Relaxed point defects in Ru2TiSn (Fm-3m)

Each is one defect in a periodic cell, named by the atoms that it adds and removes. Nearby atoms may have rearranged, and its site needn't be the most stable one. Unless it was free, the lattice is the bulk crystal's, which may come from another functional.

One interstitial Ru atom (Ru27Sn13Ti13, charge -2), loosely relaxed in r2SCAN:
53
Lattice="9.3781 -3.126 0 0 -9.3781 -3.126 -3.126 0 -9.3781" pbc="T T T"
Ru 4.713 -10.907 -10.965
Ru -1.579 -7.817 -10.925
Ru 1.564 -7.817 -10.935
Ru 4.723 -7.838 -10.886
Sn 3.12 -3.153 -9.456
Ti 0.008 -9.379 -9.361
Sn 3.131 -9.338 -9.366
Sn -0.003 -6.268 -9.408
Sn 6.262 -6.253 -9.369
Ti 3.134 -6.244 -9.357
Ti 6.241 -3.13 -9.371
Ti 6.255 -9.39 -9.346
Ti -0.019 -3.136 -9.295
Ru 1.522 -4.701 -7.856
Ru 4.7 -4.699 -7.85
Ru 1.483 -1.468 -7.893
Ru 4.698 -10.888 -7.784
Ru -1.581 -7.844 -7.842
Ru 1.557 -7.794 -7.824
Ru 4.702 -7.797 -7.803
Ru -1.55 -4.713 -7.846
Ru -1.551 -1.55 -7.809
Ti 3.059 -2.855 -6.697
Sn -0.003 -9.368 -6.257
Sn 6.251 -9.386 -6.26
Ti -0.078 -6.308 -6.325
Sn 3.132 -6.274 -6.256
Ti 6.318 -6.297 -6.277
Sn 6.238 -3.136 -6.25
Ti 3.129 -9.327 -6.24
Sn 0.019 -3.108 -6.242
Ru 3.11 -3.901 -4.926
Ru 1.151 -4.987 -4.756
Ru 7.791 -10.964 -4.694
Ru 7.736 -7.851 -4.683
Ru 1.509 -7.832 -4.685
Ru 4.701 -7.826 -4.674
Ru 5.116 -4.952 -4.679
Ru 7.926 -4.698 -4.674
Ru 4.74 -10.852 -4.607
Ru 1.62 -1.469 -4.639
Ti 3.135 -6.205 -3.177
Ti 0.045 -3.166 -3.186
Ti 6.281 -3.16 -3.171
Sn 3.085 -9.3 -3.14
Ti 6.251 -9.344 -3.139
Sn -0.059 -6.314 -3.051
Sn 6.365 -6.334 -3.012
Sn 3.144 -2.945 -2.743
Ru 4.712 -4.732 -1.574
Ru 1.552 -4.708 -1.547
Ru 7.847 -4.686 -1.55
Ru 1.498 -1.496 -1.493

One interstitial Ru atom (Ru27Sn13Ti13, charge -4), loosely relaxed in r2SCAN:
53
Lattice="9.3781 -3.126 0 0 -9.3781 -3.126 -3.126 0 -9.3781" pbc="T T T"
Ti 6.204 -12.474 -12.495
Ru 4.664 -10.906 -10.985
Ru 4.737 -7.886 -10.878
Ru -1.609 -7.828 -10.924
Ru 1.532 -7.837 -10.92
Ti 6.223 -9.415 -9.353
Sn 3.08 -9.346 -9.383
Sn -0.014 -6.303 -9.397
Sn 6.239 -6.238 -9.396
Sn 3.082 -3.129 -9.45
Ti -0.041 -9.395 -9.333
Ti 3.11 -6.24 -9.323
Ti -0.03 -3.127 -9.309
Ru -1.522 -4.743 -7.879
Ru 4.648 -4.659 -7.932
Ru 1.441 -1.479 -7.887
Ru 4.655 -10.763 -7.806
Ru -1.601 -7.842 -7.817
Ru 1.557 -7.788 -7.793
Ru 4.678 -7.773 -7.826
Ru 1.51 -4.705 -7.842
Ru -1.567 -1.529 -7.822
Ti 2.968 -2.944 -6.607
Ti 6.354 -6.34 -6.445
Sn 6.251 -9.373 -6.265
Sn -0.012 -9.341 -6.265
Ti 3.137 -9.304 -6.252
Sn -0.012 -3.123 -6.255
Ti -0.032 -6.24 -6.248
Sn 3.135 -6.208 -6.225
Sn 6.189 -3.146 -6.232
Ru 3.774 -3.812 -4.87
Ru 5.334 -5.323 -4.801
Ru 7.773 -10.939 -4.712
Ru 4.7 -7.935 -4.663
Ru 1.531 -7.771 -4.696
Ru 7.783 -7.836 -4.676
Ru 1.378 -4.709 -4.652
Ru 7.944 -4.727 -4.655
Ru 1.592 -1.527 -4.662
Ru 4.699 -10.91 -4.648
Ti 3.137 -6.198 -3.158
Ti 6.194 -3.151 -3.172
Ti -0.008 -3.132 -3.152
Ti 6.237 -9.388 -3.145
Sn 3.067 -9.309 -3.141
Sn -0.025 -6.275 -3.127
Sn 6.366 -6.38 -2.881
Sn 2.981 -2.985 -2.768
Ru 4.646 -4.716 -1.559
Ru 7.821 -4.647 -1.573
Ru 1.517 -4.737 -1.524
Ru 1.456 -1.449 -1.494

One interstitial Ru atom (Ru27Sn13Ti13, charge -1, atomic moments summing to 1 μB), loosely relaxed in r2SCAN:
53
Lattice="9.3781 -3.126 0 0 -9.3781 -3.126 -3.126 0 -9.3781" pbc="T T T"
Ru 1.596 -7.796 -10.954
Ru 4.714 -10.931 -10.942
Ru -1.539 -7.851 -10.915
Ru 4.694 -7.776 -10.902
Ti 0.055 -9.392 -9.377
Sn 3.16 -9.354 -9.376
Sn 0.006 -6.259 -9.445
Ti 3.151 -6.242 -9.377
Sn 6.28 -6.248 -9.374
Sn 3.179 -3.117 -9.442
Ti 6.256 -9.369 -9.316
Ti 0.023 -3.115 -9.291
Ru -1.609 -7.87 -7.875
Ru 1.58 -7.797 -7.867
Ru 1.568 -4.683 -7.9
Ru 4.719 -4.704 -7.865
Ru 4.687 -10.976 -7.804
Ru 4.711 -7.794 -7.8
Ru -1.569 -4.686 -7.836
Ru -1.524 -1.573 -7.804
Ru 1.589 -1.528 -7.844
Ti -0.112 -6.38 -6.564
Ti 3.243 -3.017 -6.572
Sn 0.015 -9.364 -6.254
Sn 6.25 -9.37 -6.26
Sn 3.138 -6.225 -6.254
Sn 6.268 -3.163 -6.278
Ti 3.113 -9.317 -6.24
Ti 6.278 -6.25 -6.228
Sn 0.045 -3.119 -6.24
Ru 0.877 -5.381 -4.883
Ru 2.408 -3.878 -4.793
Ru 7.865 -10.905 -4.685
Ru 1.584 -7.902 -4.666
Ru 4.684 -7.776 -4.681
Ru 7.735 -7.804 -4.674
Ru 7.882 -4.685 -4.694
Ru 4.802 -10.821 -4.596
Ru 4.845 -4.689 -4.644
Ru 1.604 -1.43 -4.65
Ti 3.136 -6.197 -3.168
Ti 0.072 -3.128 -3.151
Ti 0.045 -9.386 -3.144
Sn 3.143 -9.35 -3.106
Ti 6.275 -9.303 -3.125
Sn 6.301 -6.244 -3.116
Ti 6.325 -3.137 -3.138
Sn -0.041 -6.305 -2.863
Sn 3.307 -2.963 -2.759
Ru 7.871 -4.693 -1.576
Ru 1.603 -4.66 -1.525
Ru 4.764 -4.717 -1.543
Ru 1.549 -1.534 -1.52

One interstitial Ti atom (Ru26Sn13Ti14, charge +2), loosely relaxed in r2SCAN:
53
Lattice="9.3781 -3.126 0 0 -9.3781 -3.126 -3.126 0 -9.3781" pbc="T T T"
Ru 4.794 -10.938 -10.904
Ru 4.762 -7.869 -10.876
Ru -1.542 -7.809 -10.899
Ru 1.535 -7.847 -10.925
Sn 3.142 -3.152 -9.471
Sn 0.015 -6.264 -9.354
Ti -0.074 -3.181 -9.391
Ti -0.04 -9.36 -9.33
Ti 6.289 -9.407 -9.337
Sn 3.159 -9.264 -9.322
Sn 6.248 -6.267 -9.344
Ti 3.119 -6.242 -9.323
Ti 6.24 -3.14 -9.344
Ru 1.159 -1.422 -8.011
Ru 4.688 -10.988 -7.778
Ru -1.562 -7.824 -7.78
Ru 1.535 -7.833 -7.795
Ru 4.725 -7.821 -7.77
Ru -1.558 -4.715 -7.793
Ru 1.576 -4.663 -7.799
Ru 4.659 -4.708 -7.76
Ru -1.624 -1.566 -7.813
Ti 2.668 -2.394 -6.955
Sn 0.007 -9.398 -6.229
Ti 3.138 -9.415 -6.247
Sn 6.247 -9.4 -6.215
Sn 3.11 -6.376 -6.24
Ti -0.025 -6.259 -6.239
Ti 6.306 -6.309 -6.239
Sn -0.048 -3.137 -6.223
Sn 6.311 -3.143 -6.221
Ti 3.538 -3.791 -5.579
Ru 4.664 -10.92 -4.664
Ru 7.82 -10.945 -4.674
Ru 7.819 -7.851 -4.675
Ru 1.493 -7.78 -4.707
Ru 4.722 -7.819 -4.652
Ru 1.482 -4.731 -4.653
Ru 1.603 -1.573 -4.679
Ru 7.86 -4.718 -4.633
Ru 5.015 -4.87 -4.48
Sn 2.998 -9.244 -3.243
Sn -0.001 -6.273 -3.094
Ti 3.151 -6.234 -3.122
Ti 0.021 -3.148 -3.103
Ti 6.316 -3.123 -3.071
Ti 6.231 -9.457 -3.047
Sn 6.369 -6.405 -2.977
Sn 3.125 -3.138 -2.994
Ru 1.567 -4.722 -1.53
Ru 4.717 -4.747 -1.543
Ru 7.85 -4.705 -1.528
Ru 1.532 -1.588 -1.549

One interstitial Ti atom (Ru26Sn13Ti14, charge +4), relaxed in r2SCAN:
53
Lattice="9.3781 -3.126 0 0 -9.3781 -3.126 -3.126 0 -9.3781" pbc="T T T"
Ru 4.708 -10.942 -10.92
Ru 4.755 -7.882 -10.863
Ru -1.566 -7.814 -10.906
Ru 1.52 -7.846 -10.924
Sn 3.134 -3.151 -9.467
Sn 0.003 -6.264 -9.35
Ti -0.064 -3.172 -9.389
Ti -0.041 -9.353 -9.327
Ti 6.265 -9.415 -9.336
Sn 3.138 -9.29 -9.333
Sn 6.257 -6.264 -9.343
Ti 3.119 -6.25 -9.322
Ti 6.228 -3.139 -9.348
Ru 1.261 -1.365 -8.043
Ru 4.69 -10.985 -7.783
Ru -1.56 -7.826 -7.782
Ru 1.539 -7.834 -7.797
Ru 4.714 -7.825 -7.779
Ru -1.565 -4.711 -7.796
Ru 1.565 -4.673 -7.793
Ru 4.669 -4.705 -7.775
Ru -1.573 -1.559 -7.817
Ti 2.594 -2.494 -6.889
Ti 3.134 -9.407 -6.252
Ti 6.297 -6.307 -6.254
Sn -0.002 -9.396 -6.234
Sn 6.251 -9.397 -6.226
Sn 3.119 -6.364 -6.243
Ti -0.014 -6.248 -6.239
Sn -0.062 -3.137 -6.221
Sn 6.317 -3.146 -6.229
Ti 3.657 -3.77 -5.576
Ru 4.672 -10.916 -4.667
Ru 7.819 -10.944 -4.671
Ru 1.499 -7.774 -4.717
Ru 4.735 -7.815 -4.656
Ru 7.823 -7.846 -4.672
Ru 1.551 -4.718 -4.657
Ru 1.589 -1.576 -4.677
Ru 7.826 -4.725 -4.635
Ru 4.978 -4.919 -4.418
Sn 2.989 -9.247 -3.255
Ti 6.251 -9.39 -3.127
Sn 0.001 -6.267 -3.101
Ti 3.126 -6.27 -3.071
Ti 0.029 -3.145 -3.107
Ti 6.314 -3.117 -3.061
Sn 3.123 -3.132 -2.986
Sn 6.39 -6.409 -2.95
Ru 1.531 -1.58 -1.553
Ru 1.56 -4.719 -1.53
Ru 4.707 -4.745 -1.532
Ru 7.851 -4.706 -1.522

One interstitial Ti atom (Ru26Sn13Ti14, charge -2, atomic moments summing to 2 μB), loosely relaxed in r2SCAN:
53
Lattice="9.3781 -3.126 0 0 -9.3781 -3.126 -3.126 0 -9.3781" pbc="T T T"
Ru 4.842 -10.892 -10.959
Ru 4.763 -7.865 -10.879
Ru -1.549 -7.815 -10.893
Ru 1.546 -7.829 -10.922
Sn 3.117 -3.147 -9.484
Sn 0.007 -6.272 -9.356
Ti -0.034 -9.393 -9.344
Ti 6.279 -9.404 -9.332
Sn 3.128 -9.29 -9.345
Ti 3.128 -6.254 -9.335
Sn 6.261 -6.257 -9.348
Ti -0.024 -3.165 -9.335
Ti 6.227 -3.145 -9.346
Ru 1.261 -1.399 -7.979
Ru 4.67 -10.913 -7.778
Ru 1.531 -7.853 -7.794
Ru -1.573 -7.827 -7.786
Ru 4.721 -7.803 -7.787
Ru -1.552 -4.708 -7.795
Ru 1.576 -4.738 -7.8
Ru 4.66 -4.697 -7.836
Ru -1.619 -1.551 -7.797
Ti 2.863 -2.481 -6.935
Sn -0.008 -9.398 -6.231
Ti 3.124 -9.404 -6.24
Sn 6.243 -9.387 -6.227
Sn 3.123 -6.37 -6.236
Ti -0.029 -6.257 -6.247
Ti 6.287 -6.264 -6.24
Sn 6.244 -3.153 -6.208
Sn 0.006 -3.129 -6.244
Ti 3.418 -3.821 -5.491
Ru 4.668 -10.907 -4.662
Ru 7.812 -10.937 -4.679
Ru 1.493 -7.797 -4.696
Ru 4.707 -7.835 -4.657
Ru 7.797 -7.845 -4.688
Ru 7.877 -4.728 -4.656
Ru 1.408 -4.76 -4.623
Ru 1.592 -1.58 -4.622
Ru 5.012 -4.902 -4.469
Sn 3.013 -9.263 -3.202
Ti 3.142 -6.205 -3.156
Ti 6.238 -9.446 -3.056
Sn 0.001 -6.266 -3.103
Ti 0.026 -3.135 -3.112
Ti 6.27 -3.116 -3.123
Sn 6.373 -6.402 -2.989
Sn 3.135 -3.133 -2.965
Ru 4.711 -4.754 -1.536
Ru 1.564 -4.722 -1.522
Ru 7.839 -4.709 -1.544
Ru 1.539 -1.57 -1.532

One interstitial Ti atom (Ru26Sn13Ti14, charge +3, atomic moments summing to 1 μB), relaxed in r2SCAN:
53
Lattice="9.3781 -3.126 0 0 -9.3781 -3.126 -3.126 0 -9.3781" pbc="T T T"
Ru 4.763 -10.936 -10.92
Ru 4.758 -7.876 -10.87
Ru -1.556 -7.811 -10.901
Ru 1.529 -7.843 -10.926
Sn 3.138 -3.151 -9.472
Sn 0.009 -6.261 -9.354
Ti -0.068 -3.174 -9.386
Ti -0.049 -9.351 -9.329
Ti 6.277 -9.41 -9.337
Sn 3.147 -9.274 -9.331
Sn 6.251 -6.266 -9.344
Ti 3.117 -6.244 -9.323
Ti 6.235 -3.143 -9.347
Ru 1.206 -1.394 -8.006
Ru 4.683 -10.991 -7.781
Ru -1.563 -7.824 -7.781
Ru 1.534 -7.834 -7.799
Ru 4.72 -7.825 -7.777
Ru -1.562 -4.713 -7.794
Ru 1.574 -4.666 -7.796
Ru 4.66 -4.706 -7.766
Ru -1.602 -1.566 -7.814
Ti 2.665 -2.444 -6.923
Ti 3.135 -9.413 -6.251
Sn 0.003 -9.396 -6.233
Sn 6.245 -9.399 -6.221
Sn 3.112 -6.379 -6.243
Ti -0.024 -6.254 -6.24
Ti 6.302 -6.309 -6.248
Sn -0.05 -3.138 -6.224
Sn 6.305 -3.144 -6.226
Ti 3.579 -3.807 -5.559
Ru 4.666 -10.917 -4.662
Ru 7.819 -10.942 -4.671
Ru 1.495 -7.78 -4.71
Ru 4.727 -7.818 -4.651
Ru 7.817 -7.849 -4.676
Ru 1.501 -4.727 -4.656
Ru 1.598 -1.574 -4.686
Ru 7.849 -4.718 -4.637
Ru 5.022 -4.885 -4.452
Sn 2.998 -9.248 -3.243
Ti 6.236 -9.427 -3.082
Sn 0.001 -6.268 -3.099
Ti 3.144 -6.244 -3.107
Ti 0.024 -3.142 -3.109
Ti 6.319 -3.116 -3.065
Sn 6.379 -6.409 -2.963
Sn 3.121 -3.134 -2.986
Ru 1.531 -1.582 -1.55
Ru 1.563 -4.72 -1.53
Ru 4.713 -4.744 -1.538
Ru 7.851 -4.705 -1.526

One interstitial Ti atom (Ru26Sn13Ti14, charge +1, atomic moments summing to 1 μB), loosely relaxed in r2SCAN:
53
Lattice="9.3781 -3.126 0 0 -9.3781 -3.126 -3.126 0 -9.3781" pbc="T T T"
Ru 4.805 -10.919 -10.907
Ru 4.76 -7.86 -10.879
Ru -1.538 -7.813 -10.9
Ru 1.542 -7.845 -10.929
Sn 3.139 -3.153 -9.471
Sn 0.013 -6.272 -9.353
Ti -0.064 -3.189 -9.378
Ti -0.022 -9.388 -9.336
Ti 6.287 -9.41 -9.331
Sn 3.158 -9.267 -9.321
Sn 6.251 -6.267 -9.338
Ti 3.121 -6.247 -9.327
Ti 6.234 -3.145 -9.335
Ru 1.167 -1.418 -8.052
Ru 4.695 -10.978 -7.77
Ru -1.56 -7.828 -7.779
Ru 1.536 -7.84 -7.795
Ru 4.725 -7.821 -7.767
Ru -1.559 -4.714 -7.788
Ru 1.569 -4.695 -7.801
Ru 4.66 -4.708 -7.773
Ru -1.625 -1.564 -7.8
Ti 2.671 -2.374 -6.972
Sn 0.006 -9.405 -6.23
Ti 3.136 -9.415 -6.242
Sn 6.252 -9.396 -6.213
Sn 3.115 -6.371 -6.238
Ti -0.022 -6.26 -6.241
Ti 6.302 -6.295 -6.23
Sn -0.027 -3.135 -6.226
Sn 6.299 -3.142 -6.22
Ti 3.489 -3.765 -5.601
Ru 4.67 -10.918 -4.672
Ru 7.824 -10.945 -4.673
Ru 1.49 -7.783 -4.707
Ru 4.721 -7.816 -4.652
Ru 7.825 -7.847 -4.675
Ru 1.478 -4.751 -4.642
Ru 7.859 -4.724 -4.644
Ru 1.609 -1.582 -4.645
Ru 4.987 -4.846 -4.475
Sn 2.995 -9.24 -3.245
Sn -0.001 -6.274 -3.092
Ti 3.146 -6.237 -3.115
Ti 0.027 -3.143 -3.1
Ti 6.311 -3.119 -3.077
Ti 6.24 -9.457 -3.048
Sn 6.365 -6.396 -2.991
Sn 3.128 -3.141 -2.989
Ru 1.564 -4.726 -1.527
Ru 4.716 -4.749 -1.541
Ru 7.847 -4.709 -1.53
Ru 1.535 -1.588 -1.536

One interstitial Ti atom (Ru26Sn13Ti14, charge -1, atomic moments summing to 1 μB), loosely relaxed in r2SCAN:
53
Lattice="9.3781 -3.126 0 0 -9.3781 -3.126 -3.126 0 -9.3781" pbc="T T T"
Ru 4.846 -10.881 -10.952
Ru 4.756 -7.851 -10.885
Ru -1.546 -7.815 -10.901
Ru 1.551 -7.83 -10.928
Sn 3.12 -3.143 -9.465
Ti -0.029 -9.385 -9.354
Sn 0.004 -6.267 -9.368
Ti 6.284 -9.402 -9.337
Sn 3.137 -9.275 -9.343
Ti 3.126 -6.25 -9.339
Sn 6.256 -6.26 -9.341
Ti -0.04 -3.167 -9.35
Ti 6.229 -3.149 -9.339
Ru 1.269 -1.436 -7.974
Ru 4.694 -10.943 -7.772
Ru -1.566 -7.828 -7.79
Ru 1.528 -7.839 -7.804
Ru 4.723 -7.824 -7.78
Ru -1.556 -4.709 -7.794
Ru 1.556 -4.724 -7.804
Ru 4.652 -4.713 -7.802
Ru -1.618 -1.555 -7.795
Ti 2.891 -2.457 -6.898
Sn -0.002 -9.396 -6.233
Ti 3.126 -9.411 -6.236
Sn 6.248 -9.395 -6.22
Sn 3.112 -6.395 -6.238
Ti -0.035 -6.261 -6.247
Ti 6.291 -6.275 -6.227
Sn -0.001 -3.132 -6.238
Sn 6.254 -3.146 -6.22
Ti 3.355 -3.855 -5.525
Ru 4.665 -10.913 -4.658
Ru 7.817 -10.943 -4.674
Ru 1.495 -7.807 -4.69
Ru 4.71 -7.828 -4.653
Ru 7.79 -7.843 -4.68
Ru 7.885 -4.721 -4.659
Ru 1.387 -4.775 -4.626
Ru 1.601 -1.572 -4.638
Ru 5.01 -4.848 -4.492
Sn 3.02 -9.273 -3.196
Ti 3.145 -6.197 -3.162
Ti 6.238 -9.439 -3.062
Sn -0.002 -6.267 -3.101
Ti 0.022 -3.13 -3.113
Ti 6.294 -3.115 -3.104
Sn 6.365 -6.378 -3
Sn 3.132 -3.135 -2.978
Ru 1.558 -4.716 -1.527
Ru 4.717 -4.742 -1.541
Ru 7.841 -4.701 -1.529
Ru 1.539 -1.576 -1.538

One interstitial Ti atom (Ru26Sn13Ti14, charge -3, atomic moments summing to 1 μB), loosely relaxed in r2SCAN:
53
Lattice="9.3781 -3.126 0 0 -9.3781 -3.126 -3.126 0 -9.3781" pbc="T T T"
Ru 4.707 -10.884 -10.973
Ru -1.597 -7.82 -10.912
Ru 1.58 -7.802 -10.929
Ru 4.74 -7.839 -10.883
Sn 3.124 -3.132 -9.463
Ti 0.005 -9.372 -9.36
Sn -0.009 -6.276 -9.41
Ti 3.131 -6.245 -9.363
Ti 6.231 -3.12 -9.355
Ti 6.251 -9.399 -9.344
Sn 3.139 -9.348 -9.347
Sn 6.261 -6.239 -9.349
Ti 0.015 -3.141 -9.27
Ru 1.553 -4.724 -7.893
Ru 1.49 -1.411 -7.892
Ru 4.669 -10.946 -7.752
Ru -1.596 -7.845 -7.838
Ru 1.548 -7.828 -7.829
Ru 4.71 -7.799 -7.803
Ru -1.546 -4.713 -7.828
Ru 4.645 -4.674 -7.847
Ru -1.557 -1.538 -7.8
Ti 2.987 -2.813 -6.721
Ti -0.08 -6.346 -6.359
Sn 6.247 -9.385 -6.256
Sn 3.137 -6.317 -6.272
Ti 6.327 -6.303 -6.276
Sn 0.025 -3.08 -6.26
Sn -0.005 -9.375 -6.247
Ti 3.127 -9.34 -6.227
Sn 6.202 -3.141 -6.246
Ru 1.164 -5.01 -4.909
Ti 3.132 -4.006 -4.915
Ru 7.806 -10.938 -4.691
Ru 1.506 -7.843 -4.688
Ru 4.705 -7.836 -4.672
Ru 7.751 -7.801 -4.692
Ru 5.105 -4.968 -4.681
Ru 7.922 -4.672 -4.674
Ru 4.74 -10.839 -4.597
Ru 1.623 -1.525 -4.602
Ti 3.113 -6.18 -3.214
Ti 0.078 -3.165 -3.186
Ti 6.262 -3.158 -3.155
Sn 3.081 -9.276 -3.13
Ti 6.275 -9.321 -3.135
Sn -0.013 -6.266 -3.07
Sn 6.373 -6.326 -3.002
Sn 3.133 -2.961 -2.726
Ru 4.72 -4.733 -1.555
Ru 1.553 -4.7 -1.507
Ru 7.858 -4.687 -1.543
Ru 1.503 -1.483 -1.472

One interstitial Sn atom (Ru26Sn14Ti13, charge +2), loosely relaxed in r2SCAN:
53
Lattice="9.3781 -3.126 0 0 -9.3781 -3.126 -3.126 0 -9.3781" pbc="T T T"
Ti 6.155 -12.446 -12.444
Ru 4.629 -10.901 -10.951
Ru -1.606 -7.776 -10.958
Ru 1.534 -7.817 -10.963
Ru 4.63 -7.834 -10.945
Sn 6.183 -6.262 -9.466
Ti -0.029 -9.373 -9.355
Sn 3.037 -9.4 -9.42
Ti 6.205 -9.373 -9.383
Sn 0.039 -6.283 -9.425
Ti 3.08 -6.213 -9.375
Sn 3.081 -3.121 -9.39
Ti -0.046 -3.108 -9.298
Ru 4.548 -7.908 -7.926
Ru -1.445 -4.8 -7.915
Ru 4.665 -4.694 -7.871
Ru 4.577 -10.955 -7.792
Ru -1.545 -7.781 -7.815
Ru 1.549 -7.78 -7.826
Ru 1.534 -4.664 -7.81
Ru 1.501 -1.565 -7.821
Ru -1.64 -1.544 -7.798
Ti 6.273 -6.783 -6.782
Ti 2.999 -3.032 -6.387
Sn 6.201 -9.478 -6.279
Sn 3.128 -6.237 -6.266
Sn 6.224 -2.965 -6.28
Ti 3.094 -9.3 -6.246
Sn 0.043 -9.247 -6.203
Ti 0.004 -6.216 -6.236
Sn -0.071 -3.099 -6.223
Ru 5.94 -5.34 -5.363
Ru 7.771 -10.906 -4.68
Ru 4.673 -7.853 -4.725
Ru 7.732 -7.819 -4.707
Ru 1.548 -7.74 -4.651
Ru 1.518 -4.629 -4.665
Ru 1.551 -1.507 -4.687
Ru 4.662 -10.902 -4.634
Ru -1.353 -1.412 -4.551
Sn 4.121 -4.247 -4.29
Ti 6.207 -9.356 -3.151
Sn 3.095 -9.352 -3.098
Ti 3.017 -6.361 -3.058
Sn -0.057 -6.197 -3.14
Ti -0.094 -3.106 -3.136
Ti 6.34 -3.072 -3.088
Sn 6.225 -6.262 -2.995
Sn 2.784 -2.799 -2.778
Ru 4.587 -4.605 -1.582
Ru 7.784 -4.624 -1.563
Ru 1.514 -4.725 -1.527
Ru 1.376 -1.372 -1.386

One interstitial Sn atom (Ru26Sn14Ti13, charge +4), loosely relaxed in r2SCAN:
53
Lattice="9.3781 -3.126 0 0 -9.3781 -3.126 -3.126 0 -9.3781" pbc="T T T"
Ti 5.829 -12.077 -12.202
Ru 1.581 -7.862 -11.004
Ru 4.689 -7.863 -10.998
Ru -1.525 -7.831 -10.993
Ru 4.558 -10.801 -10.858
Sn 0.041 -6.306 -9.453
Sn 3.09 -3.176 -9.462
Ti 0.017 -9.451 -9.434
Ti 6.31 -9.41 -9.443
Sn 3.068 -9.345 -9.368
Sn 6.268 -6.411 -9.436
Ti 3.167 -6.277 -9.447
Ti 0.087 -3.241 -9.307
Ru 4.742 -10.949 -7.929
Ru -1.515 -7.854 -7.878
Ru 4.729 -7.863 -7.874
Ru 1.57 -7.835 -7.854
Ru -1.496 -4.763 -7.89
Ru 4.701 -4.752 -7.902
Ru 1.591 -4.739 -7.881
Ru 1.593 -1.615 -7.857
Ru -1.497 -1.636 -7.822
Sn 0.024 -9.41 -6.369
Ti 3.236 -9.292 -6.376
Ti 6.366 -6.348 -6.384
Ti 3.159 -3.18 -6.392
Sn 6.281 -9.435 -6.341
Ti 0.031 -6.311 -6.308
Sn 3.143 -6.306 -6.336
Sn 0.049 -3.184 -6.295
Sn 6.317 -3.147 -6.299
Ru 4.941 -4.938 -4.963
Ru 4.715 -11.032 -4.812
Ru 7.797 -10.941 -4.763
Ru 4.73 -7.881 -4.782
Ru 7.841 -7.873 -4.753
Ru 1.582 -4.76 -4.797
Ru 1.602 -7.835 -4.748
Ru 7.872 -4.757 -4.747
Ru 1.643 -1.659 -4.742
Sn 3.543 -3.539 -3.575
Ti -0.107 -3.235 -3.259
Sn 3.255 -9.414 -3.172
Ti 6.256 -9.411 -3.216
Ti 3.156 -6.379 -3.208
Sn 6.283 -6.334 -3.173
Sn 0.044 -6.222 -3.185
Ti 6.378 -3.181 -3.197
Sn 2.118 -2.13 -2.16
Ru 1.662 -4.721 -1.671
Ru 4.739 -4.785 -1.618
Ru 7.82 -4.752 -1.64
Ru 0.776 -0.817 -0.73

One interstitial Sn atom (Ru26Sn14Ti13, charge -2), loosely relaxed in r2SCAN:
53
Lattice="9.3781 -3.126 0 0 -9.3781 -3.126 -3.126 0 -9.3781" pbc="T T T"
Ru -2.088 -8.397 -11.446
Ru 4.6 -10.894 -10.933
Ru 4.702 -7.809 -10.938
Ru 1.627 -7.747 -10.908
Sn -0.724 -6.986 -10.072
Ti -0.011 -9.521 -9.398
Ti 6.132 -9.386 -9.381
Sn 3.103 -9.347 -9.365
Ti 3.247 -6.255 -9.384
Sn 6.278 -6.287 -9.391
Sn 3.11 -3.12 -9.447
Ti 0.015 -2.987 -9.359
Sn 0.731 -5.524 -8.694
Ru 1.498 -7.873 -7.871
Ru -1.622 -4.764 -7.852
Ru 4.68 -7.824 -7.82
Ru 4.781 -4.741 -7.823
Ru -1.525 -1.689 -7.816
Ru 1.527 -1.441 -7.816
Ru 4.742 -10.864 -7.729
Ru -1.557 -7.796 -7.732
Ru 2.089 -4.104 -7.302
Sn -0.024 -9.393 -6.277
Ti 3.076 -9.355 -6.268
Sn 3.105 -6.27 -6.288
Ti 6.279 -6.267 -6.293
Sn 6.272 -9.338 -6.207
Ti -0.004 -6.286 -6.151
Sn -0.033 -3.178 -6.221
Sn 6.269 -3.139 -6.181
Ti 3.336 -2.898 -6.07
Ru 1.543 -7.808 -4.799
Ru 4.687 -10.895 -4.689
Ru 7.776 -10.944 -4.691
Ru 4.671 -7.802 -4.728
Ru 4.73 -4.69 -4.692
Ru 7.82 -4.737 -4.689
Ru 1.571 -1.554 -4.654
Ru 7.836 -7.834 -4.65
Ru 1.586 -4.697 -4.579
Sn 3.159 -9.328 -3.156
Sn 6.235 -6.296 -3.172
Ti 3.135 -6.215 -3.235
Ti 6.228 -9.37 -3.083
Sn 0.023 -6.237 -3.095
Ti 0.051 -3.152 -3.111
Sn 3.153 -3.113 -3.102
Ti 6.253 -3.129 -3.127
Ru 7.765 -4.768 -1.648
Ru 4.687 -4.71 -1.65
Ru 1.557 -1.574 -1.598
Ru 1.627 -4.637 -1.508
Ti 9.174 -3.35 -0.182
